Relaxed surfaces of Zn4SeTe3 (I-42m)

Miller indices refer to the conventional cell with roughly a = 6.0 Å, c = 12.0 Å. A slab's termination, or an adsorbate's site, needn't be the most stable one. Unless it was free, the lattice is the bulk crystal's, which may come from another functional.

A (110) slab (3 Se, 9 Te and 12 Zn atoms), relaxed in r2SCAN+rVV10 with the first 8 atoms held:
24
Lattice="7.309 0 0 -2.4284 6.8937 0 0 0 24.9214" pbc="T T F"
Te 0 0 11.353
Zn 0.108 2.638 11.353
Se 2.44 3.447 11.353
Zn 2.428 5.916 11.353
Zn 3.613 2.617 13.362
Te 3.654 0 13.465
Te -1.214 3.447 13.465
Zn -1.256 6.064 13.568
Te 2.567 3.357 6.94
Se -2.348 6.837 7.041
Zn 0.333 2.249 7.616
Zn 2.87 5.832 7.616
Zn -1.28 6.081 9.092
Te 3.631 0.018 9.251
Zn 3.557 2.656 9.274
Te 6.07 3.463 9.251
Te 2.396 3.478 15.512
Se 7.275 0.024 15.555
Zn -0.068 2.516 15.679
Zn 2.484 6.122 15.679
Zn -0.935 5.837 17.074
Zn 3.989 2.351 17.171
Te -1.117 3.405 17.912
Te 1.298 6.816 17.912

A (102) slab (5 Se, 15 Te and 20 Zn atoms), relaxed in r2SCAN+rVV10:
40
Lattice="5.9726 0 0 0 16.8827 0 0 0 22.8824" pbc="T T F"
Te 2.993 2.046 6.984
Te 3.061 6.404 6.986
Te 3.001 14.774 6.986
Se 3.016 10.543 7.192
Zn 1.847 4.249 7.662
Zn 1.849 8.537 7.743
Zn 1.913 12.575 7.76
Zn 1.701 16.848 7.793
Zn 4.416 2.003 9.193
Zn 4.374 14.858 9.218
Te 5.848 4.221 9.307
Zn 4.255 6.331 9.325
Zn 4.289 10.567 9.264
Te 5.852 12.678 9.334
Se 5.842 16.861 9.348
Te 5.85 8.441 9.384
Zn 1.307 0.003 11.359
Te 2.902 2.104 11.37
Zn 1.46 4.311 11.397
Se 2.903 6.328 11.441
Te 2.899 14.77 11.441
Zn 1.46 8.346 11.486
Te 2.902 10.553 11.513
Zn 1.307 12.654 11.524
Te 5.85 4.216 13.498
Se 5.842 12.679 13.535
Te 5.852 16.861 13.548
Zn 4.289 2.09 13.618
Zn 4.255 6.326 13.558
Te 5.848 8.436 13.575
Zn 4.416 10.654 13.689
Zn 4.374 14.682 13.664
Zn 1.913 0.082 15.123
Zn 1.849 4.12 15.139
Zn 1.701 12.692 15.09
Zn 1.847 8.407 15.221
Se 3.016 2.114 15.691
Te 3.061 6.253 15.897
Te 2.993 10.611 15.898
Te 3.001 14.766 15.896

A (001) slab (3 Se, 9 Te and 12 Zn atoms), relaxed in r2SCAN+rVV10 with the first 14 atoms held:
24
Lattice="5.9726 0 0 0 5.9726 0 0 0 32.156" pbc="T T F"
Te 2.986 0 11.549
Te 0 2.986 11.549
Zn 4.406 1.566 13.095
Zn 1.566 4.406 13.095
Te 0 0 14.532
Se 2.986 2.986 14.532
Zn 1.566 1.566 15.968
Zn 4.406 4.406 15.968
Te 2.986 0 17.514
Te 0 2.986 17.514
Zn 4.552 1.42 19.061
Zn 1.42 4.552 19.061
Se 0 0 20.497
Te 2.986 2.986 20.497
Te 3.154 2.819 8.394
Zn 1.433 4.539 8.393
Se 5.814 0.159 8.562
Zn 1.44 1.446 9.978
Zn 4.527 4.532 9.978
Zn 1.428 1.42 21.958
Zn 4.553 4.544 21.958
Te 3.203 0.217 23.567
Te 5.755 2.769 23.567
Zn 1.572 4.401 23.668

A (103) slab (8 Se, 24 Te and 32 Zn atoms), relaxed in r2SCAN+rVV10 with the first 22 atoms held:
64
Lattice="11.1698 0 0 3.1936 11.5103 0 0 0 27.5008" pbc="T T F"
Zn 3.875 3.498 11.676
Zn 5.472 9.253 11.676
Te 5.577 1.552 12.095
Te 7.174 7.307 12.095
Zn 7.961 2.516 12.595
Zn 9.558 8.271 12.595
Te 9.565 0.445 12.923
Te 11.162 6.2 12.923
Zn 0.837 1.393 13.25
Zn 2.434 7.148 13.25
Te 3.98 5.094 13.75
Te 5.577 10.849 13.75
Zn 4.845 0.129 14.17
Zn 6.442 5.885 14.17
Se 7.968 3.987 14.578
Se 9.565 9.742 14.578
Zn 10.254 4.827 14.986
Zn 11.851 10.582 14.986
Te 11.957 2.881 15.406
Te 13.553 8.636 15.406
Zn 3.17 3.845 15.906
Zn 4.767 9.6 15.906
Te 2.323 2.432 6.825
Se 6.292 1.197 7.898
Se 8.094 6.846 7.894
Zn 4.491 2.779 7.969
Te 10.337 0.088 8.531
Te 12.015 5.787 8.528
Zn 7.136 8.784 8.553
Zn 8.397 1.722 8.845
Zn 1.286 1.573 8.949
Zn 10.186 7.491 8.948
Te 4.808 4.883 9.58
Te 6.206 10.766 9.629
Zn 2.898 6.64 9.742
Zn 5.547 0.087 9.908
Zn 7.257 5.753 9.971
Te 8.835 3.733 10.44
Te 10.365 9.562 10.46
Zn 12.874 10.453 10.747
Zn 11.33 4.597 10.792
Se 1.595 2.634 11.231
Se 3.153 8.462 11.286
Te 6.39 7.544 16.235
Te 4.781 1.759 16.251
Zn 7.177 2.774 16.642
Zn 8.799 8.606 16.656
Te 10.368 6.48 17.022
Te 8.783 0.658 17.076
Zn 12.845 7.205 17.508
Zn 11.268 1.528 17.555
Se 4.974 11.193 17.78
Se 3.195 5.293 17.9
Zn 5.588 5.709 17.862
Zn 4.338 0.637 18.626
Zn 9.545 4.644 18.616
Zn 11.077 10.359 18.694
Zn 3.411 10.009 18.92
Te 7.096 4.015 18.969
Te 8.629 9.797 18.954
Zn 2.499 3.497 19.476
Te 11.146 2.984 19.718
Te 12.744 8.648 19.781
Te 4.023 1.981 20.715

A (102) slab with C added as an adsorbate (1 C, 4 Se, 12 Te and 16 Zn atoms), relaxed in RPBE with the first 16 atoms held:
33
Lattice="6.1548 0 0 0 17.3908 0 0 0 20.9573" pbc="T T F"
Te 3.081 6.579 5.71
Te 3.035 15.236 5.725
Te 3.037 2.107 5.76
Se 3.05 10.856 5.912
Zn 1.857 4.368 6.468
Zn 1.868 8.787 6.508
Zn 1.932 12.958 6.497
Zn 1.715 17.362 6.606
Zn 4.528 2.071 7.992
Zn 4.405 6.52 8.032
Zn 4.411 10.875 7.993
Zn 4.525 15.309 7.951
Te 6.024 13.051 8.146
Te 6.027 4.341 8.206
Te 6.024 8.698 8.228
Se 6.019 17.38 8.241
Te 2.962 2.19 10.23
Se 2.967 6.495 10.187
Te 2.991 10.826 10.336
Te 2.896 15.221 10.27
Zn 1.325 0.018 10.384
Zn 1.452 4.447 10.449
Zn 1.507 8.582 10.482
Zn 1.208 12.997 10.574
Zn 4.804 6.477 11.807
Zn 5.242 10.64 11.839
Zn 4.944 2.261 11.941
C 5.968 12.495 11.945
Zn 4.718 15.61 12.152
Te 0.008 4.422 12.71
Te 0.101 0.165 12.777
Te 0.072 8.455 12.755
Se 4.993 13.386 13.197

A (102) slab with C added as an adsorbate (1 C, 4 Se, 12 Te and 16 Zn atoms), relaxed in RPBE with the first 16 atoms held:
33
Lattice="6.1548 0 0 0 17.3908 0 0 0 20.9573" pbc="T T F"
Te 3.081 6.579 5.71
Te 3.035 15.236 5.725
Te 3.037 2.107 5.76
Se 3.05 10.856 5.912
Zn 1.857 4.368 6.468
Zn 1.868 8.787 6.508
Zn 1.932 12.958 6.497
Zn 1.715 17.362 6.606
Zn 4.528 2.071 7.992
Zn 4.405 6.52 8.032
Zn 4.411 10.875 7.993
Zn 4.525 15.309 7.951
Te 6.024 13.051 8.146
Te 6.027 4.341 8.206
Te 6.024 8.698 8.228
Se 6.019 17.38 8.241
Te 2.979 2.149 10.235
Se 2.995 6.482 10.218
Te 2.958 15.229 10.208
Zn 1.327 0.008 10.412
Zn 1.514 4.426 10.449
Te 2.91 10.85 10.372
Zn 1.349 13.052 10.429
Zn 1.338 8.54 10.611
Zn 5.057 6.303 11.645
C 6.018 8.04 11.875
Zn 4.951 15.257 11.907
Zn 4.951 2.114 11.969
Zn 4.842 11.392 12.128
Se 0.064 13.277 12.56
Te 0.073 4.255 12.725
Te 0.053 17.36 12.767
Te 5.02 9.039 13.337

A (102) slab with C added as an adsorbate (1 C, 4 Se, 12 Te and 16 Zn atoms), relaxed in RPBE with the first 16 atoms held:
33
Lattice="6.1548 0 0 0 17.3908 0 0 0 20.9573" pbc="T T F"
Te 3.081 6.579 5.71
Te 3.035 15.236 5.725
Te 3.037 2.107 5.76
Se 3.05 10.856 5.912
Zn 1.857 4.368 6.468
Zn 1.868 8.787 6.508
Zn 1.932 12.958 6.497
Zn 1.715 17.362 6.606
Zn 4.528 2.071 7.992
Zn 4.405 6.52 8.032
Zn 4.411 10.875 7.993
Zn 4.525 15.309 7.951
Te 6.024 13.051 8.146
Te 6.027 4.341 8.206
Te 6.024 8.698 8.228
Se 6.019 17.38 8.241
Te 2.975 2.2 10.228
Se 2.954 6.503 10.191
Te 2.99 15.236 10.25
Zn 1.389 0.01 10.411
Zn 1.45 4.434 10.448
Te 2.898 10.844 10.353
Zn 1.453 8.572 10.467
Zn 1.2 13.076 10.577
Zn 4.799 6.411 11.798
Zn 5.167 15.421 11.824
C 5.957 13.588 11.94
Zn 4.942 2.201 11.955
Zn 4.806 10.453 12.155
Te 0.007 4.383 12.709
Te 0.121 0.137 12.78
Te 0.059 8.409 12.762
Se 5.022 12.675 13.205

A (102) slab with C added as an adsorbate (1 C, 4 Se, 12 Te and 16 Zn atoms, net moment 2 μB), relaxed in RPBE with the first 16 atoms held:
33
Lattice="6.1548 0 0 0 17.3908 0 0 0 20.9573" pbc="T T F"
Te 3.081 6.579 5.71
Te 3.035 15.236 5.725
Te 3.037 2.107 5.76
Se 3.05 10.856 5.912
Zn 1.857 4.368 6.468
Zn 1.868 8.787 6.508
Zn 1.932 12.958 6.497
Zn 1.715 17.362 6.606
Zn 4.528 2.071 7.992
Zn 4.405 6.52 8.032
Zn 4.411 10.875 7.993
Zn 4.525 15.309 7.951
Te 6.024 13.051 8.146
Te 6.027 4.341 8.206
Te 6.024 8.698 8.228
Se 6.019 17.38 8.241
Se 2.957 6.513 10.228
Te 2.959 15.278 10.247
Te 2.956 2.106 10.271
Te 2.957 10.874 10.322
Zn 1.494 4.417 10.468
Zn 1.458 8.597 10.508
Zn 1.374 13.068 10.467
Zn 1.219 17.381 10.47
Zn 5.114 1.822 11.819
Zn 5.127 15.446 11.796
Zn 4.829 6.468 11.862
Zn 5.037 11.048 11.961
C 6.003 17.331 12.058
Se 6.115 13.225 12.492
Te 6.096 4.229 12.636
Te 6.1 8.684 12.713
Te 0.589 17.321 13.975

A (102) slab with C added as an adsorbate (1 C, 4 Se, 12 Te and 16 Zn atoms), relaxed in RPBE with the first 16 atoms held:
33
Lattice="6.1548 0 0 0 17.3908 0 0 0 20.9573" pbc="T T F"
Te 3.081 6.579 5.71
Te 3.035 15.236 5.725
Te 3.037 2.107 5.76
Se 3.05 10.856 5.912
Zn 1.857 4.368 6.468
Zn 1.868 8.787 6.508
Zn 1.932 12.958 6.497
Zn 1.715 17.362 6.606
Zn 4.528 2.071 7.992
Zn 4.405 6.52 8.032
Zn 4.411 10.875 7.993
Zn 4.525 15.309 7.951
Te 6.024 13.051 8.146
Te 6.027 4.341 8.206
Te 6.024 8.698 8.228
Se 6.019 17.38 8.241
Te 2.964 2.241 10.235
Se 2.819 6.531 10.151
Te 3.053 15.282 10.234
Zn 1.368 0.068 10.406
Zn 1.408 4.472 10.449
Te 2.952 10.677 10.379
Zn 1.48 13.025 10.455
Zn 1.227 8.585 10.572
Zn 4.609 6.493 11.797
Zn 5.07 15.468 11.91
Zn 4.936 2.323 11.966
C 4.015 10.387 12.301
Te 5.54 8.818 12.546
Zn 5.137 11.925 12.474
Te 6.105 4.545 12.705
Se 0.45 13.699 12.664
Te 0.101 0.219 12.767

A (102) slab (4 Se, 12 Te and 16 Zn atoms), relaxed in RPBE with the first 16 atoms held:
32
Lattice="6.1548 0 0 0 17.3908 0 0 0 20.9573" pbc="T T F"
Te 3.081 6.579 5.71
Te 3.035 15.236 5.725
Te 3.037 2.107 5.76
Se 3.05 10.856 5.912
Zn 1.857 4.368 6.468
Zn 1.868 8.787 6.508
Zn 1.932 12.958 6.497
Zn 1.715 17.362 6.606
Zn 4.528 2.071 7.992
Zn 4.405 6.52 8.032
Zn 4.411 10.875 7.993
Zn 4.525 15.309 7.951
Te 6.024 13.051 8.146
Te 6.027 4.341 8.206
Te 6.024 8.698 8.228
Se 6.019 17.38 8.241
Te 2.947 2.18 10.248
Se 2.94 6.534 10.215
Te 2.941 15.212 10.225
Te 2.939 10.861 10.308
Zn 1.325 0 10.423
Zn 1.448 4.452 10.464
Zn 1.44 8.603 10.507
Zn 1.325 13.036 10.467
Zn 4.79 6.551 11.851
Zn 4.935 15.129 11.947
Zn 4.931 2.154 11.985
Zn 4.994 10.958 11.961
Se 6.112 13.058 12.546
Te 6.112 4.413 12.694
Te 6.105 8.683 12.732
Te 0 17.333 12.746
